Relaxed structures: P4/mcc NbTe4(111) on P6/mmm TaB2(0001)

1 cell of NbTe4(111) on 9 of TaB2(0001), with [10-1] along [11-20]; the film is strained by −0.2% and −3.6% in the plane and +1.8% along its normal. The learned potential PET-MAD placed the film on the substrate, for up to three pairs of terminations. DFT then relaxed up to 6 Å on each side of the interface, with the rest of the substrate held and the rest of the film rigid, and the same atoms of each slab alone.

The interface (72 B, 6 Nb, 36 Ta and 24 Te atoms), relaxed in r2SCAN+rVV10:
138
Lattice="9.2459 0 0 -4.623 8.0072 0 0 0 38.4" pbc="T T F"
B 1.542 0.887 6.833
B 4.624 0.887 6.833
B 7.706 0.887 6.833
B 0.002 1.777 6.833
B 3.084 1.777 6.833
B 6.166 1.777 6.833
B 0.001 3.556 6.833
B 3.083 3.556 6.833
B 6.165 3.556 6.833
B -1.539 4.447 6.833
B 1.543 4.447 6.833
B 4.625 4.447 6.833
B -1.54 6.225 6.833
B 1.542 6.225 6.833
B 4.624 6.225 6.833
B -3.08 7.116 6.833
B 0.002 7.116 6.833
B 3.084 7.116 6.833
Ta 1.541 2.667 8.461
Ta 4.623 2.667 8.461
Ta 7.705 2.667 8.461
Ta 0 5.336 8.461
Ta 3.082 5.336 8.461
Ta 6.164 5.336 8.461
Ta -1.541 8.005 8.461
Ta 1.541 8.005 8.461
Ta 4.623 8.005 8.461
B 1.54 0.89 10.098
B 4.622 0.89 10.098
B 7.704 0.89 10.098
B 0 1.779 10.098
B 3.082 1.779 10.098
B 6.164 1.779 10.098
B -0.001 3.559 10.098
B 3.081 3.559 10.098
B 6.163 3.559 10.098
B -1.541 4.448 10.098
B 1.541 4.448 10.098
B 4.623 4.448 10.098
B -1.542 6.228 10.098
B 1.54 6.228 10.098
B 4.622 6.228 10.098
B -3.082 7.117 10.098
B 0 7.117 10.098
B 3.082 7.117 10.098
Ta 0 0 11.739
Ta 3.082 0 11.739
Ta 6.164 0 11.739
Ta -1.541 2.669 11.739
Ta 1.541 2.669 11.739
Ta 4.623 2.669 11.739
Ta -3.082 5.338 11.739
Ta 0 5.338 11.739
Ta 3.082 5.338 11.739
B 1.541 0.89 13.394
B 4.623 0.89 13.394
B 7.705 0.89 13.394
B 0 1.779 13.394
B 3.082 1.779 13.394
B 6.164 1.779 13.394
B 0 3.559 13.394
B 3.082 3.559 13.394
B 6.164 3.559 13.394
B -1.541 4.448 13.394
B 1.541 4.448 13.394
B 4.623 4.448 13.394
B -1.541 6.228 13.394
B 1.541 6.228 13.394
B 4.623 6.228 13.394
B -3.082 7.117 13.394
B 0 7.117 13.394
B 3.082 7.117 13.394
Ta 3.08 0.004 15.039
Ta -1.535 2.666 15.041
Ta 4.621 2.674 15.047
Ta 0.002 5.331 15.028
Ta 3.079 5.336 15.045
Ta 6.157 5.337 15.049
Ta 1.54 8.004 15.017
Ta 0.006 0.002 15.06
Ta 1.543 2.671 15.07
B 1.55 0.897 16.718
B 4.624 0.891 16.678
B 7.702 0.869 16.706
B 0.007 1.775 16.728
B 3.078 1.787 16.741
B 6.168 1.764 16.683
B 0.015 3.549 16.724
B 3.083 3.564 16.722
B 6.164 3.555 16.699
B -1.542 4.442 16.688
B 1.551 4.461 16.709
B 4.609 4.452 16.728
B -1.549 6.231 16.695
B 1.545 6.237 16.693
B 4.611 6.237 16.71
B -3.089 7.128 16.713
B 0.01 7.114 16.675
B 3.068 7.125 16.699
Ta 4.65 2.648 18.224
Ta 7.687 2.661 18.189
Ta -3.074 5.334 18.206
Ta -0.004 5.342 18.233
Ta -1.509 8.003 18.219
Ta 6.122 0.003 18.252
Ta 1.56 2.69 18.332
Ta 3.066 5.377 18.298
Ta 4.623 8.001 18.271
Te 1.632 0.685 20.433
Te -1.576 4.392 20.36
Te 3.431 3.646 20.509
Te 2.958 7.458 20.537
Nb 1.239 5.352 20.672
Te 6.407 1.938 22.466
Te -0.519 6.908 22.47
Nb -1.495 4.267 23.264
Te 5.211 5.202 23.333
Te 1.336 4.703 23.497
Te 2.948 2.252 24.157
Te -0.88 1.878 24.693
Nb 5.603 2.772 25.083
Te 5.089 0.009 25.27
Te -1.732 4.871 25.97
Te -3.142 7.443 26.144
Te 3.851 4.259 26.67
Nb 3.264 1.449 27.009
Te 0.633 2.506 27.305
Te 2.89 7.601 27.654
Te 6.003 2.038 27.771
Te -1.03 7.082 28.634
Nb 0.922 0.121 28.871
Te 5.038 5.202 29.173
Te 2.77 2.155 29.755
Nb 3.051 6.833 30.204
Te 1.407 4.698 30.559
Te -0.81 1.475 30.843
Te 0.441 7.553 31.023
Te -3.861 7.429 31.7

The strained slab of P4/mcc NbTe4(111) alone (6 Nb and 24 Te atoms), relaxed in r2SCAN+rVV10:
30
Lattice="9.2459 0 0 -4.623 8.0072 0 0 0 25.6" pbc="T T F"
Te -0.975 4.974 7.064
Te 3.995 4.699 7.795
Te 0.665 2.967 7.873
Te 3.056 7.739 8.296
Nb 1.376 5.617 8.518
Te 6.334 2.245 8.952
Te -0.645 7.188 9.532
Nb -1.077 4.279 9.874
Te 5.484 5.34 10.082
Te 3.133 2.391 11.064
Te 1.521 4.894 11.066
Te -0.717 1.919 11.536
Nb 5.906 2.997 11.68
Te 5.154 0.207 11.995
Te -1.624 4.944 12.649
Te -3.135 7.435 12.956
Te 3.859 4.251 13.482
Nb 3.271 1.442 13.821
Te 0.641 2.498 14.117
Te 2.898 7.593 14.466
Te 6.01 2.031 14.583
Te -1.023 7.074 15.446
Nb 0.93 0.113 15.683
Te 5.045 5.195 15.985
Te 2.777 2.147 16.567
Nb 3.059 6.825 17.016
Te 1.415 4.691 17.371
Te -0.802 1.467 17.655
Te 0.448 7.546 17.834
Te -3.854 7.421 18.512
